Relaxed point defects in InGa2O4F (R-3m)

Each is one defect in a periodic cell, named by the atoms that it adds and removes. Nearby atoms may have rearranged, and its site needn't be the most stable one. Unless it was free, the lattice is the bulk crystal's, which may come from another functional.

O in place of one Ga atom (F9Ga17In9O37, charge -3), loosely relaxed in r2SCAN+rVV10:
72
Lattice="-4.9084 -8.5016 0 -9.8168 0 0 -3.2723 1.8892 -9.922" pbc="T T T"
In -11.476 -0.939 -9.872
In -13.12 -3.797 -9.78
In -6.57 -3.794 -9.849
In -11.479 -6.637 -9.609
O -11.458 -4.691 -9.03
O -14.807 -4.841 -8.897
O -9.817 -1.876 -8.895
O -6.537 -1.86 -8.879
O -13.149 -1.82 -8.92
O -4.803 0.831 -8.897
O -8.369 0.886 -8.9
O -11.447 0.987 -8.877
O -8.248 -4.723 -8.802
O -11.488 -6.9 -7.193
O -13.276 -3.7 -7.085
O -10.458 -3.666 -6.999
O -11.544 -0.891 -6.964
O -8.212 -6.673 -6.865
Ga -14.688 -4.743 -6.884
O -6.505 -3.796 -6.922
Ga -13.12 -1.94 -6.904
Ga -9.921 -1.902 -6.902
Ga -6.571 -1.902 -6.928
O -8.246 -0.996 -6.862
Ga -8.21 0.899 -6.91
Ga -4.953 0.889 -6.903
Ga -11.469 0.952 -6.893
O -14.743 -6.634 -6.806
Ga -8.094 -4.806 -6.846
O -4.923 -0.982 -6.823
O -9.244 -3.661 -6.056
F -6.521 -1.876 -4.981
F -8.112 0.912 -4.963
F -5.027 0.941 -4.952
F -6.543 -7.543 -4.93
F -7.707 -5.053 -4.863
F -11.586 -4.716 -4.853
F -4.967 -4.742 -4.914
F -13.043 -1.961 -4.931
F -10.124 -1.605 -4.947
O -8.226 -2.853 -3.258
O -9.783 -5.68 -3.097
Ga -11.456 -4.749 -3.076
Ga -9.834 -1.883 -3.091
Ga -6.587 -1.916 -3.077
O -9.812 0.016 -3.054
O -3.293 -0.008 -3.129
Ga -13.11 -7.552 -3.05
Ga -9.822 -7.557 -3.012
Ga -6.559 -7.593 -2.989
O -13.13 -5.697 -3.013
Ga -8.167 -4.743 -3.039
Ga -4.909 -4.748 -3.012
O -4.928 -2.848 -3.041
Ga -3.294 -1.883 -3.023
O -6.573 -0.019 -3.019
O -11.471 -2.818 -2.907
O -6.507 -5.718 -2.841
O -6.615 -1.946 -1.152
O -6.57 -7.671 -1.061
O -9.825 -7.584 -1.092
O -13.152 -7.537 -1.093
O -11.465 -4.8 -1.091
O -8.23 -4.633 -1.121
O -9.747 -1.872 -1.148
O -3.331 -1.833 -1.054
O -4.892 -4.731 -1.041
In -11.45 -2.84 -0.183
In -6.576 -0.015 -0.159
In -6.608 -5.687 -0.07
In -4.94 -2.841 -0.028
In -0.015 -0.004 -0.012

O in place of one Ga atom (F9Ga17In9O37, charge -2, atomic moments summing to 0.9 μB), loosely relaxed in r2SCAN+rVV10:
72
Lattice="-4.9084 -8.5016 0 -9.8168 0 0 -3.2723 1.8892 -9.922" pbc="T T T"
In -6.565 -3.797 -9.885
In -11.453 -0.957 -9.879
In -8.199 -0.957 -9.885
In -13.092 1.872 -9.917
In -13.11 -3.799 -9.661
In -11.463 -6.637 -9.616
O -11.368 -4.675 -9.01
O -14.841 -4.858 -8.881
O -6.52 -1.881 -8.863
O -13.118 -1.796 -8.889
O -4.804 0.829 -8.893
O -8.355 0.903 -8.877
O -11.423 0.961 -8.868
O -8.239 -4.737 -8.843
O -9.822 -1.946 -8.833
O -11.455 -6.85 -7.178
O -13.326 -3.702 -7.125
O -8.2 -6.686 -6.883
Ga -14.737 -4.751 -6.891
Ga -8.101 -4.839 -6.901
O -10.849 -3.941 -6.919
O -6.569 -3.787 -6.885
Ga -13.096 -1.944 -6.877
Ga -6.529 -1.889 -6.919
Ga -9.84 -1.786 -6.905
O -11.492 -0.915 -6.897
O -8.183 -0.943 -6.858
Ga -11.448 0.943 -6.911
Ga -4.948 0.887 -6.88
Ga -8.173 0.957 -6.893
O -14.732 -6.636 -6.784
O -4.891 -0.98 -6.796
O -9.507 -3.632 -6.63
F -6.552 -1.853 -4.973
F -9.996 -1.812 -4.962
F -8.054 0.933 -4.952
F -9.921 -7.548 -4.935
F -6.576 -7.507 -4.95
F -8.016 -4.907 -4.943
F -5.007 -4.737 -4.937
F -12.983 -1.987 -4.928
F -11.531 -4.58 -4.795
O -8.202 -2.852 -3.203
Ga -13.098 -7.556 -3.05
O -9.805 -5.686 -3.066
O -4.909 -2.843 -3.073
Ga -9.812 -1.882 -3.053
Ga -6.561 -1.923 -3.062
O -9.809 0.006 -3.13
O -3.291 -0.012 -3.12
Ga -9.811 -7.556 -2.978
Ga -6.555 -7.594 -3.019
O -13.125 -5.687 -3.019
Ga -11.453 -4.737 -3.013
Ga -8.201 -4.737 -3.02
Ga -4.908 -4.734 -3.037
Ga -3.284 -1.881 -3.002
O -6.55 -0.025 -2.968
O -6.541 -5.691 -2.929
O -11.454 -2.795 -2.842
O -6.543 -7.673 -1.098
O -13.151 -7.552 -1.105
O -8.236 -4.654 -1.103
O -4.894 -4.71 -1.063
O -6.575 -1.977 -1.121
O -9.718 -1.86 -1.128
O -9.788 -7.556 -1.039
O -11.445 -4.802 -1.05
O -3.342 -1.84 -1.032
In -6.583 -5.701 -0.185
In -11.436 -2.834 -0.18
In -6.561 -0.022 -0.17

O in place of one Ga atom (F9Ga17In9O37, charge +2, atomic moments summing to 0.8 μB), loosely relaxed in r2SCAN+rVV10:
72
Lattice="-4.9084 -8.5016 0 -9.8168 0 0 -3.2723 1.8892 -9.922" pbc="T T T"
In -8.182 -6.607 -9.919
In -6.549 -3.76 -9.864
In -11.446 -0.953 -9.876
In -8.17 -0.955 -9.883
In -9.811 1.885 -9.921
O -14.673 -4.712 -8.854
O -13.1 -1.953 -8.859
O -8.251 -4.719 -8.825
O -9.81 -1.967 -8.814
O -6.529 -1.871 -8.812
O -11.446 0.957 -8.842
O -8.148 0.97 -8.804
O -4.938 0.971 -8.816
O -11.766 -4.567 -8.659
O -11.949 -4.524 -7.307
O -11.431 -6.853 -6.857
Ga -14.795 -4.807 -6.925
Ga -8.137 -4.782 -6.854
O -13.055 -3.822 -6.903
O -6.54 -3.8 -6.906
O -9.687 -3.737 -6.879
Ga -6.538 -1.9 -6.858
Ga -13.049 -1.831 -6.922
O -8.184 -0.976 -6.864
O -11.426 -0.942 -6.908
Ga -11.436 0.926 -6.884
O -14.725 -6.653 -6.847
O -8.144 -6.647 -6.85
Ga -9.805 -1.867 -6.836
O -4.875 -0.981 -6.834
Ga -8.226 0.874 -6.835
Ga -4.822 0.884 -6.846
F -14.694 -4.651 -5.034
F -11.166 -4.683 -4.987
F -13.032 -2.023 -5.03
F -6.569 -1.901 -4.95
F -11.424 0.898 -4.957
F -9.88 -7.46 -4.946
F -8.187 -4.751 -4.947
F -9.842 -1.87 -4.936
F -8.096 0.939 -4.944
Ga -11.441 -4.693 -3.184
Ga -6.542 -7.557 -3.053
O -13.075 -5.658 -3.139
Ga -4.871 -4.708 -3.078
O -4.902 -2.825 -3.077
Ga -3.264 -1.902 -3.061
O -3.266 -0.013 -3.087
Ga -9.803 -7.568 -3.034
Ga -13.075 -7.533 -3.003
O -6.511 -5.664 -3.036
Ga -8.161 -4.722 -3.041
O -11.442 -2.795 -3.022
O -8.178 -2.839 -3.014
Ga -9.811 -1.879 -3.006
Ga -6.538 -1.894 -3.013
O -9.807 0.022 -2.985
O -6.531 -0.001 -2.984
O -9.789 -5.68 -2.887
O -11.576 -4.671 -1.143
O -4.852 -4.702 -1.092
O -3.292 -1.91 -1.082
O -9.768 -7.582 -1.033
O -13.087 -7.517 -1.036
O -6.615 -7.536 -1.019
O -8.145 -4.737 -1.035
O -9.81 -1.89 -1.027
O -6.527 -1.913 -1.027
In -9.935 -5.6 -0.287
In -6.472 -5.624 -0.112
In -1.648 -2.833 -0.01
In -3.28 -0.075 -0.04

O in place of one In atom (F9Ga18In8O37, charge +1, atomic moments summing to 1.7 μB), loosely relaxed in r2SCAN+rVV10:
72
Lattice="-4.9084 -8.5016 0 -9.8168 0 0 -3.2723 1.8892 -9.922" pbc="T T T"
In -13.122 -3.761 -9.917
In -9.907 1.881 -9.888
In -6.674 1.879 -9.867
In -6.597 -3.797 -9.818
In -9.817 -3.739 -9.822
O -4.699 1.165 -9.115
O -6.536 -1.838 -8.854
O -11.414 0.891 -8.868
O -14.732 -4.721 -8.809
O -11.478 -4.735 -8.849
O -8.222 -4.543 -8.756
O -13.109 -1.903 -8.846
O -9.861 -1.842 -8.84
O -8.231 0.922 -8.843
O -11.385 -6.671 -7.003
O -4.906 -0.798 -7.028
Ga -11.47 0.971 -6.996
O -8.205 -6.575 -6.898
Ga -11.462 -4.727 -6.877
Ga -8.185 -4.671 -6.863
Ga -13.104 -1.856 -6.897
Ga -9.844 -1.875 -6.899
Ga -6.539 -1.837 -6.903
O -11.476 -0.925 -6.851
O -8.196 -0.949 -6.861
Ga -8.194 0.929 -6.901
O -14.721 -6.604 -6.845
Ga -14.736 -4.709 -6.838
O -13.092 -3.758 -6.779
O -9.86 -3.763 -6.8
O -6.529 -3.723 -6.815
Ga -4.855 1.009 -6.643
F -6.651 -7.518 -5.065
F -12.986 -7.536 -5.001
F -11.447 -4.971 -4.972
F -9.817 -1.883 -4.97
F -6.407 -1.764 -4.989
F -3.422 -1.694 -4.967
F -8.113 -4.841 -4.93
F -5.008 -4.79 -4.892
F -4.809 0.896 -4.823
Ga -6.496 -7.626 -3.244
O -11.517 -2.898 -3.18
Ga -13.096 -7.614 -3.093
O -8.13 -2.879 -3.132
Ga -9.824 -1.979 -3.07
Ga -6.526 -1.901 -3.058
O -9.817 -0.05 -3.108
O -13.117 -5.728 -3.047
O -9.813 -5.675 -2.998
Ga -11.475 -4.774 -3.031
Ga -8.157 -4.765 -3.003
Ga -4.927 -4.759 -2.98
O -4.892 -2.861 -3.033
Ga -3.276 -1.898 -3.034
O -6.531 0 -3.035
Ga -9.806 -7.556 -2.926
O -6.539 -5.806 -2.915
O -3.205 0.023 -2.912
O -9.868 -2.126 -1.201
O -13.042 -7.475 -1.137
O -11.518 -4.782 -1.075
O -6.55 -1.879 -1.1
O -9.862 -7.562 -1.018
O -8.156 -4.759 -1.047
O -4.924 -4.73 -1.05
O -3.264 -1.87 -1.037
O -6.398 -7.747 -0.88
In -11.448 -2.883 -0.056
In -8.232 -2.79 -0.055
O -0.632 -0.012 -0.072
In -4.94 -2.843 -0.017

O in place of one In atom (F9Ga18In8O37, charge -1), loosely relaxed in r2SCAN+rVV10:
72
Lattice="-4.9084 -8.5016 0 -9.8168 0 0 -3.2723 1.8892 -9.922" pbc="T T T"
In -8.147 -0.96 -9.88
In -4.921 -0.928 -9.873
O -12.777 1.335 -9.913
In -6.492 1.882 -9.9
O -11.642 0.948 -9.064
O -13.07 -1.889 -8.851
O -9.804 -1.912 -8.877
O -8.247 0.963 -8.874
O -14.703 -4.732 -8.849
O -11.463 -4.72 -8.809
O -8.145 -4.579 -8.796
O -6.531 -1.947 -8.829
O -5.262 0.732 -8.679
O -14.855 -6.67 -7.011
O -11.457 -0.885 -6.969
O -8.249 -6.611 -6.855
Ga -14.748 -4.747 -6.927
Ga -11.477 -4.695 -6.851
Ga -8.202 -4.702 -6.939
O -13.122 -3.775 -6.851
O -9.849 -3.745 -6.858
Ga -13.088 -1.897 -6.886
Ga -9.818 -1.874 -6.941
Ga -6.545 -1.92 -6.888
O -8.18 -0.934 -6.934
Ga -5.001 0.929 -6.862
Ga -8.239 0.957 -6.93
O -6.53 -3.798 -6.793
Ga -11.569 0.966 -6.779
O -11.551 -6.56 -6.747
O -4.904 -1.007 -6.67
F -9.832 -7.446 -4.956
F -14.693 -4.903 -5.022
F -8.25 -4.645 -4.962
F -12.802 -1.957 -4.954
F -6.802 -1.958 -4.951
F -9.832 -1.81 -5.018
F -8.326 0.941 -4.998
F -11.385 -4.517 -4.907
F -11.411 0.916 -4.915
O -4.889 -2.814 -3.213
O -6.506 -0.029 -3.168
Ga -13.028 -7.494 -3.058
O -13.044 -5.581 -3.144
O -6.54 -5.627 -3.117
Ga -4.89 -4.704 -3.079
Ga -9.772 -1.764 -3.136
O -3.275 -0.012 -3.141
Ga -9.802 -7.564 -3.021
Ga -6.547 -7.533 -2.962
O -9.814 -5.665 -3.03
Ga -11.411 -4.666 -2.989
Ga -8.187 -4.725 -3.044
Ga -6.536 -1.894 -3.048
Ga -3.24 -1.877 -3.031
O -9.776 0.066 -3.027
O -8.24 -2.807 -2.933
O -11.331 -2.739 -2.892
O -12.772 -7.372 -1.224
O -9.769 -7.577 -1.089
O -6.684 -7.522 -1.118
O -8.161 -4.778 -1.081
O -4.903 -4.691 -1.129
O -6.515 -1.92 -1.096
O -3.3 -1.915 -1.097
O -11.419 -4.667 -1.049
O -9.743 -1.703 -0.869
In -6.554 0.016 -0.085
In -6.474 -5.783 -0.001
In -13.113 -5.72 -0.026
In -9.812 -5.696 0
In -8.119 -2.947 -0.049

O in place of one In atom (F9Ga18In8O37, charge -3), loosely relaxed in r2SCAN+rVV10:
72
Lattice="-4.9084 -8.5016 0 -9.8168 0 0 -3.2723 1.8892 -9.922" pbc="T T T"
In -11.408 -6.594 -9.92
In -13.079 -3.772 -9.907
In -6.582 -3.834 -9.918
In -4.942 -0.901 -9.863
In -11.415 -0.928 -9.819
In -8.159 -0.916 -9.813
O -9.793 -1.936 -8.85
O -14.721 -4.715 -8.82
O -11.453 -4.688 -8.804
O -8.191 -4.527 -8.789
O -6.527 -1.954 -8.817
O -13.09 -1.866 -8.834
O -11.214 0.843 -8.764
O -8.24 1.028 -8.839
O -5.457 0.712 -8.594
O -8.167 -0.911 -6.96
O -8.236 -6.644 -6.941
Ga -14.734 -4.715 -6.893
Ga -11.457 -4.665 -6.851
Ga -8.196 -4.742 -6.944
O -13.099 -3.754 -6.875
Ga -13.066 -1.885 -6.852
Ga -9.795 -1.883 -6.937
Ga -6.52 -1.892 -6.888
O -11.439 -0.965 -6.857
Ga -11.47 0.957 -6.936
Ga -8.192 1.006 -6.909
O -9.825 -3.753 -6.804
O -6.545 -3.782 -6.76
Ga -4.977 0.952 -6.845
O -14.737 -6.582 -6.727
O -11.521 -6.499 -6.679
O -4.862 -0.992 -6.697
F -6.692 -7.543 -4.994
F -8.25 -4.864 -4.993
F -14.631 -4.66 -4.971
F -9.779 -1.827 -5.022
F -6.644 -1.766 -4.98
F -9.859 -7.492 -4.927
F -11.41 -4.496 -4.887
F -12.852 -1.994 -4.915
F -8.126 0.826 -4.946
O -8.114 -2.874 -3.227
O -4.875 -2.801 -3.175
Ga -9.732 -1.813 -3.156
O -9.852 0.084 -3.162
O -13.046 -5.611 -3.13
O -6.5 -5.609 -3.143
O -3.312 -0.026 -3.128
Ga -9.824 -7.562 -2.985
Ga -13.089 -7.526 -3.006
Ga -6.58 -7.526 -3.032
O -9.809 -5.659 -3.02
Ga -11.418 -4.669 -2.973
Ga -8.156 -4.724 -3.031
Ga -4.871 -4.681 -3.041
Ga -6.516 -1.904 -3.02
Ga -3.238 -1.883 -2.995
O -6.53 -0.024 -3.035
O -11.349 -2.755 -2.911
O -9.228 -1.776 -1.356
O -12.947 -7.423 -1.16
O -6.855 -7.371 -1.2
O -9.832 -7.543 -1.056
O -8.181 -4.674 -1.071
O -4.884 -4.666 -1.109
O -6.466 -1.95 -1.092
O -3.353 -1.9 -1.079
O -11.444 -4.679 -1.036
O -10.326 -1.206 -0.581
In -6.633 -0.006 -0.077
In -6.5 -5.715 -0.034

O in place of one In atom (F9Ga18In8O37, charge +2, atomic moments summing to 0.8 μB), loosely relaxed in r2SCAN+rVV10:
72
Lattice="-4.9084 -8.5016 0 -9.8168 0 0 -3.2723 1.8892 -9.922" pbc="T T T"
In -13.124 -3.77 -9.883
In -6.574 -3.8 -9.832
In -9.902 1.851 -9.823
O -3.64 1.749 -9.742
O -4.486 1.187 -9.008
O -11.466 -4.748 -8.881
O -13.137 -1.873 -8.868
O -9.838 -1.901 -8.868
O -6.527 -1.863 -8.86
O -8.17 0.947 -8.867
O -8.212 -4.799 -8.834
O -14.757 -4.744 -8.819
O -11.519 0.945 -8.817
O -11.353 -6.669 -7.022
O -4.918 -0.841 -6.986
Ga -14.746 -4.726 -6.855
Ga -11.447 -4.736 -6.93
O -13.094 -3.775 -6.863
O -9.811 -3.795 -6.908
O -6.585 -3.76 -6.92
Ga -13.105 -1.872 -6.9
Ga -9.827 -1.899 -6.914
Ga -6.551 -1.86 -6.891
O -11.463 -0.956 -6.871
O -8.195 -0.954 -6.883
Ga -11.481 0.932 -6.876
Ga -8.171 0.928 -6.945
O -14.73 -6.635 -6.835
O -8.242 -6.63 -6.804
Ga -8.197 -4.74 -6.834
Ga -4.901 0.954 -6.546
F -12.873 -7.531 -5.062
F -11.419 -4.845 -5.021
F -9.83 -1.961 -4.992
F -6.448 -1.833 -4.961
F -3.374 -1.774 -4.964
F -1.773 0.94 -4.955
F -8.127 -4.741 -4.929
F -5.036 -4.663 -4.943
F -4.904 0.749 -4.763
Ga -13.126 -7.547 -3.193
O -9.811 0.004 -3.162
Ga -6.53 -7.576 -3.056
O -13.121 -5.673 -3.133
O -9.821 -5.674 -3.062
Ga -11.47 -4.755 -3.083
O -11.476 -2.856 -3.069
O -8.175 -2.83 -3.053
Ga -9.817 -1.89 -3.09
O -6.55 -5.699 -2.967
Ga -8.188 -4.727 -3.009
Ga -4.922 -4.721 -3.011
O -4.9 -2.822 -2.974
Ga -6.55 -1.877 -3.018
Ga -3.274 -1.878 -3.043
O -6.599 0.025 -2.985
Ga -9.848 -7.54 -2.89
O -3.272 0.018 -2.896
O -13.027 -7.513 -1.182
O -11.499 -4.804 -1.107
O -8.218 -4.722 -1.054
O -9.868 -1.905 -1.131
O -6.5 -7.628 -1.037
O -9.917 -7.546 -1.005
O -4.887 -4.757 -1.042
O -6.561 -1.874 -1.046
O -3.228 -1.865 -1.009
In -8.253 -8.467 -0.079
In -11.455 -2.927 -0.124
In -6.558 -5.68 -0.026
In -8.221 -2.796 -0.004
In -4.928 -2.847 -0.007

O in place of one In atom (F9Ga18In8O37, charge -2, atomic moments summing to 0.9 μB), loosely relaxed in r2SCAN+rVV10:
72
Lattice="-4.9084 -8.5016 0 -9.8168 0 0 -3.2723 1.8892 -9.922" pbc="T T T"
In -11.422 -6.591 -9.911
In -6.592 -3.854 -9.919
In -13.086 -3.76 -9.907
In -4.996 -0.933 -9.861
In -11.376 -0.944 -9.796
In -8.167 -0.933 -9.837
O -9.778 -1.961 -8.854
O -13.121 -1.804 -8.875
O -14.715 -4.712 -8.828
O -11.454 -4.686 -8.825
O -8.191 -4.556 -8.793
O -6.553 -1.959 -8.808
O -11.234 0.848 -8.777
O -8.219 1.003 -8.843
O -5.346 0.725 -8.643
O -8.222 -6.646 -6.908
Ga -14.732 -4.714 -6.895
Ga -11.459 -4.674 -6.863
Ga -8.192 -4.749 -6.945
O -13.097 -3.742 -6.903
Ga -13.084 -1.876 -6.859
Ga -9.803 -1.906 -6.946
Ga -6.547 -1.904 -6.869
O -11.447 -0.978 -6.89
O -8.183 -0.92 -6.938
Ga -11.464 0.953 -6.938
Ga -8.196 0.99 -6.903
O -9.826 -3.775 -6.813
O -6.543 -3.789 -6.778
Ga -4.96 0.946 -6.845
O -14.731 -6.584 -6.749
O -11.505 -6.521 -6.738
O -4.891 -0.994 -6.693
F -8.229 -4.799 -4.972
F -14.646 -4.664 -4.97
F -9.804 -1.864 -5.04
F -6.69 -1.833 -4.955
F -8.107 0.853 -4.952
F -1.736 0.924 -4.991
F -9.855 -7.472 -4.927
F -11.44 -4.501 -4.896
F -12.856 -1.981 -4.918
O -4.879 -2.801 -3.156
Ga -9.75 -1.812 -3.197
O -9.822 0.063 -3.166
O -13.049 -5.611 -3.125
O -6.518 -5.624 -3.113
O -8.165 -2.838 -3.12
O -3.303 -0.012 -3.115
Ga -9.82 -7.551 -2.991
Ga -13.063 -7.521 -3.018
Ga -6.566 -7.536 -3.046
O -9.816 -5.648 -3.02
Ga -11.426 -4.668 -2.982
Ga -8.169 -4.716 -3.032
Ga -4.876 -4.689 -3.045
Ga -6.519 -1.899 -3.017
Ga -3.246 -1.874 -3.008
O -6.514 -0.025 -3.048
O -11.345 -2.742 -2.886
O -9.331 -1.666 -1.271
O -6.727 -7.473 -1.17
O -12.94 -7.443 -1.167
O -9.813 -7.537 -1.058
O -8.18 -4.668 -1.063
O -4.887 -4.676 -1.112
O -6.49 -1.947 -1.084
O -3.327 -1.904 -1.076
O -11.455 -4.67 -1.038
O -10.306 -1.02 -0.562
In -6.617 0.001 -0.06
In -6.492 -5.743 -0.048

Ga in place of one F atom (F8Ga19In9O36, charge +2), loosely relaxed in r2SCAN+rVV10:
72
Lattice="-4.9084 -8.5016 0 -9.8168 0 0 -3.2723 1.8892 -9.922" pbc="T T T"
In -8.186 -6.609 -9.866
In -13.063 -3.771 -9.894
In -6.56 -3.772 -9.773
In -4.901 -0.911 -9.782
O -11.414 -4.761 -8.954
O -14.697 -4.753 -8.879
O -11.428 0.948 -8.853
O -8.144 0.973 -8.939
O -4.96 1.008 -8.854
O -8.23 -4.705 -8.81
O -13.042 -1.889 -8.832
O -9.811 -1.91 -8.835
O -6.576 -1.863 -8.797
Ga -11.409 -4.712 -7.103
Ga -14.742 -4.731 -6.983
Ga -8.191 0.922 -7.044
O -14.705 -6.614 -6.865
O -8.181 -6.615 -6.892
Ga -8.189 -4.727 -6.865
O -13.086 -3.784 -6.919
O -6.523 -3.785 -6.881
Ga -13.075 -1.867 -6.88
Ga -9.823 -1.883 -6.866
Ga -6.544 -1.873 -6.857
O -4.897 -0.934 -6.931
Ga -11.452 0.945 -6.891
Ga -4.901 0.949 -6.905
O -11.473 -6.617 -6.84
O -9.842 -3.791 -6.756
O -11.448 -0.932 -6.836
O -8.185 -0.914 -6.811
F -6.576 -7.497 -4.965
F -8.056 -4.727 -4.965
F -9.792 -1.863 -4.952
F -6.469 -1.903 -4.964
F -3.325 -1.936 -4.968
F -4.908 0.904 -4.976
F -13.06 -7.284 -4.935
Ga -12.48 -5.368 -4.93
F -14.457 -4.823 -4.949
O -9.819 -5.633 -3.151
Ga -9.813 -7.551 -3.071
Ga -6.519 -7.552 -3.066
Ga -8.155 -4.702 -3.058
O -11.427 -2.851 -3.142
O -8.169 -2.821 -3.06
O -4.905 -2.845 -3.066
O -9.788 0.005 -3.113
O -6.559 0.005 -3.072
O -13.036 -5.647 -3.019
O -6.509 -5.646 -3.049
Ga -9.797 -1.88 -3.029
Ga -6.539 -1.891 -3.048
Ga -3.259 -1.903 -3.047
O -3.26 -0.006 -3.012
Ga -13.093 -7.607 -2.905
Ga -4.929 -4.691 -2.92
Ga -11.34 -4.65 -2.747
O -9.839 -7.505 -1.129
O -6.481 -7.548 -1.122
O -8.192 -4.72 -1.105
O -3.232 -1.958 -1.101
O -9.838 -1.884 -1.064
O -6.529 -1.897 -1.091
O -13.108 -7.516 -1.018
O -4.852 -4.729 -1.033
O -11.457 -4.697 -0.928
In -3.254 -0.011 -0.197
In -6.528 -5.658 -0.071
In -6.54 -0.005 -0.051
In -8.17 -2.827 -0.013
In -4.902 -2.834 -0.002

Ga in place of one F atom (F8Ga19In9O36, charge +4), loosely relaxed in r2SCAN+rVV10:
72
Lattice="-4.9084 -8.5016 0 -9.8168 0 0 -3.2723 1.8892 -9.922" pbc="T T T"
In -8.171 -6.6 -9.828
In -11.422 -0.941 -9.802
In -6.556 -3.754 -9.725
In -4.884 -0.902 -9.713
O -11.434 -4.74 -9.026
O -8.127 0.991 -9.038
O -14.634 -4.747 -8.931
O -8.241 -4.705 -8.795
O -9.765 -1.935 -8.826
O -6.573 -1.825 -8.807
O -11.341 1.039 -8.784
O -5.023 1.071 -8.751
O -13.046 -2.04 -8.711
Ga -11.353 -4.691 -7.237
Ga -8.141 0.866 -7.236
Ga -14.752 -4.669 -7.11
O -6.516 -3.758 -6.949
O -11.423 -0.902 -6.858
O -4.878 -0.91 -6.929
O -8.157 -6.613 -6.819
Ga -8.182 -4.722 -6.85
Ga -9.8 -1.884 -6.844
Ga -13.048 -1.827 -6.819
Ga -6.52 -1.85 -6.849
O -8.159 -0.909 -6.841
Ga -11.407 0.98 -6.839
Ga -4.882 0.973 -6.847
O -14.506 -6.53 -6.726
O -9.855 -3.806 -6.694
O -11.645 -6.448 -6.568
O -12.991 -4.098 -6.509
Ga -13.142 -5.753 -5.278
F -16.22 -7.461 -4.952
F -7.984 -4.708 -4.965
F -6.446 -1.902 -4.969
F -3.342 -1.94 -4.977
F -9.789 -1.791 -4.954
F -5.009 0.899 -4.98
F -4.988 -4.804 -4.927
F -8.235 0.913 -4.85
O -12.944 -5.564 -3.384
O -9.852 -5.599 -3.204
O -11.414 -2.861 -3.19
Ga -9.8 -7.53 -3.092
Ga -8.172 -4.68 -3.064
O -8.179 -2.804 -3.083
O -3.243 0.013 -3.087
Ga -6.509 -7.551 -3.038
O -6.529 -5.65 -2.963
Ga -4.949 -4.661 -2.952
O -4.886 -2.816 -3.024
Ga -9.797 -1.894 -2.997
Ga -6.54 -1.895 -3.05
Ga -3.231 -1.885 -3.04
O -9.799 -0.025 -2.987
O -6.53 -0.01 -3
Ga -13.077 -7.647 -2.9
Ga -11.369 -4.64 -2.768
O -9.802 -7.497 -1.172
O -6.46 -7.558 -1.091
O -4.778 -4.765 -1.087
O -8.19 -4.656 -1.104
O -6.563 -1.932 -1.074
O -3.172 -1.942 -1.106
O -13.105 -7.435 -1.043
O -11.496 -4.681 -0.952
O -9.818 -1.911 -0.943
In -6.533 0.006 -0.184
In -3.232 -0.003 -0.25
In -9.786 -5.643 -0.114
In -6.51 -5.638 -0.137
In -4.881 -2.848 -0.099

Ga in place of one F atom (F8Ga19In9O36, charge +3, atomic moments summing to 0.8 μB), loosely relaxed in r2SCAN+rVV10:
72
Lattice="-4.9084 -8.5016 0 -9.8168 0 0 -3.2723 1.8892 -9.922" pbc="T T T"
In -8.195 -6.613 -9.861
In -11.446 -0.946 -9.915
In -6.55 -3.774 -9.737
In -4.896 -0.905 -9.719
O -11.411 -4.755 -9.061
O -14.652 -4.733 -8.866
O -11.443 0.949 -8.85
O -8.113 0.993 -8.942
O -8.231 -4.709 -8.812
O -13.042 -1.968 -8.78
O -9.803 -1.918 -8.842
O -6.578 -1.864 -8.785
O -5.01 1.043 -8.809
Ga -11.347 -4.672 -7.269
Ga -8.205 0.922 -7.081
Ga -14.74 -4.748 -6.996
O -14.713 -6.626 -6.893
O -8.189 -6.613 -6.871
Ga -8.176 -4.728 -6.868
O -6.505 -3.791 -6.868
Ga -13.064 -1.887 -6.853
Ga -9.815 -1.874 -6.868
O -4.89 -0.925 -6.929
Ga -11.464 0.938 -6.886
Ga -4.91 0.962 -6.878
O -9.836 -3.792 -6.759
Ga -6.533 -1.871 -6.843
O -11.445 -0.938 -6.835
O -8.174 -0.901 -6.827
O -11.54 -6.475 -6.706
O -12.989 -3.911 -6.725
F -6.55 -7.492 -4.964
Ga -12.583 -5.471 -5.018
F -8.076 -4.721 -4.966
F -9.781 -1.861 -4.959
F -6.476 -1.905 -4.965
F -3.342 -1.898 -4.968
F -4.947 0.923 -4.976
F -13.114 -7.319 -4.932
F -14.49 -4.891 -4.948
O -9.844 -5.615 -3.152
O -11.433 -2.858 -3.172
Ga -9.82 -7.546 -3.072
Ga -6.513 -7.55 -3.076
O -12.977 -5.617 -3.09
Ga -8.162 -4.691 -3.07
O -8.174 -2.811 -3.057
O -4.902 -2.844 -3.074
O -9.782 0 -3.081
O -6.562 0.002 -3.084
O -6.507 -5.641 -3.036
Ga -9.803 -1.883 -3.027
Ga -6.541 -1.89 -3.041
Ga -3.259 -1.896 -3.041
O -3.262 0.003 -3.024
Ga -13.084 -7.616 -2.875
Ga -4.929 -4.683 -2.924
Ga -11.342 -4.627 -2.71
O -6.468 -7.553 -1.129
O -9.858 -7.519 -1.145
O -8.186 -4.698 -1.12
O -4.807 -4.733 -1.05
O -3.221 -1.972 -1.098
O -6.526 -1.895 -1.078
O -13.096 -7.491 -1.009
O -9.858 -1.905 -1.031
O -11.474 -4.675 -0.904
In -3.254 -0.02 -0.268
In -9.791 -5.658 -0.058
In -6.504 -5.641 -0.129
In -4.898 -2.833 -0.003
In -6.541 -0.008 -0.038
